Relaxed surfaces of BaPbO2 (Pbcm)

Miller indices refer to the conventional cell with roughly a = 7.6 Å, b = 7.6 Å, c = 5.9 Å. A slab's termination, or an adsorbate's site, needn't be the most stable one. Unless it was free, the lattice is the bulk crystal's, which may come from another functional.

A (100) slab (8 Ba, 16 O and 8 Pb atoms), relaxed in r2SCAN+rVV10 with the first 16 atoms held:
32
Lattice="5.977 0 0 0 7.5082 0 0 0 28.826" pbc="T T F"
Ba 1.494 0.548 11.56
Ba 4.483 3.206 11.56
O 4.483 0.73 12.001
O 1.494 3.024 12.001
O 0 5.631 12.132
O 2.988 5.631 12.132
Pb 1.494 4.624 13.403
Pb 4.483 6.639 13.403
Pb 1.494 0.87 15.423
Pb 4.483 2.885 15.423
O 0 1.877 16.694
O 2.988 1.877 16.694
O 4.483 4.484 16.825
O 1.494 6.778 16.825
Ba 1.494 4.302 17.266
Ba 4.483 6.961 17.266
Pb 1.494 0.888 7.919
Pb 4.483 2.866 7.919
O 0 1.877 9.222
O 2.988 1.877 9.222
O 4.483 4.499 9.293
O 1.494 6.764 9.293
Ba 1.494 4.291 9.756
Ba 4.483 6.972 9.756
Ba 1.494 0.537 19.07
Ba 4.483 3.217 19.07
O 4.483 0.745 19.533
O 1.494 3.01 19.533
O 0 5.631 19.604
O 2.988 5.631 19.604
Pb 1.494 4.642 20.908
Pb 4.483 6.62 20.908

A (100) slab (12 Ba, 24 O and 12 Pb atoms), relaxed in r2SCAN+rVV10 with the first 16 atoms held:
48
Lattice="5.977 0 0 0 7.5082 0 0 0 36.3489" pbc="T T F"
Pb 1.494 0.87 15.423
Pb 4.483 2.885 15.423
O 0 1.877 16.694
O 2.988 1.877 16.694
O 4.483 4.484 16.825
O 1.494 6.778 16.825
Ba 1.494 4.302 17.266
Ba 4.483 6.961 17.266
Ba 1.494 0.548 19.083
Ba 4.483 3.206 19.083
O 4.483 0.73 19.524
O 1.494 3.024 19.524
O 0 5.631 19.655
O 2.988 5.631 19.655
Pb 1.494 4.624 20.926
Pb 4.483 6.639 20.926
Pb 1.494 0.888 7.909
Pb 4.483 2.866 7.909
O 0 1.877 9.213
O 2.988 1.877 9.213
O 4.483 4.498 9.284
O 1.494 6.764 9.284
Ba 1.494 4.292 9.751
Ba 4.483 6.97 9.751
Ba 1.494 0.554 11.547
Ba 4.483 3.2 11.547
O 4.483 0.725 11.999
O 1.494 3.03 11.999
O 0 5.631 12.129
O 2.988 5.631 12.129
Pb 1.494 4.627 13.403
Pb 4.483 6.635 13.403
Pb 1.494 0.873 22.946
Pb 4.483 2.881 22.946
O 0 1.877 24.22
O 2.988 1.877 24.22
O 4.483 4.479 24.35
O 1.494 6.784 24.35
Ba 1.494 4.308 24.802
Ba 4.483 6.954 24.802
Ba 1.494 0.538 26.598
Ba 4.483 3.216 26.598
O 4.483 0.744 27.065
O 1.494 3.01 27.065
O 0 5.631 27.136
O 2.988 5.631 27.136
Pb 1.494 4.643 28.44
Pb 4.483 6.62 28.44
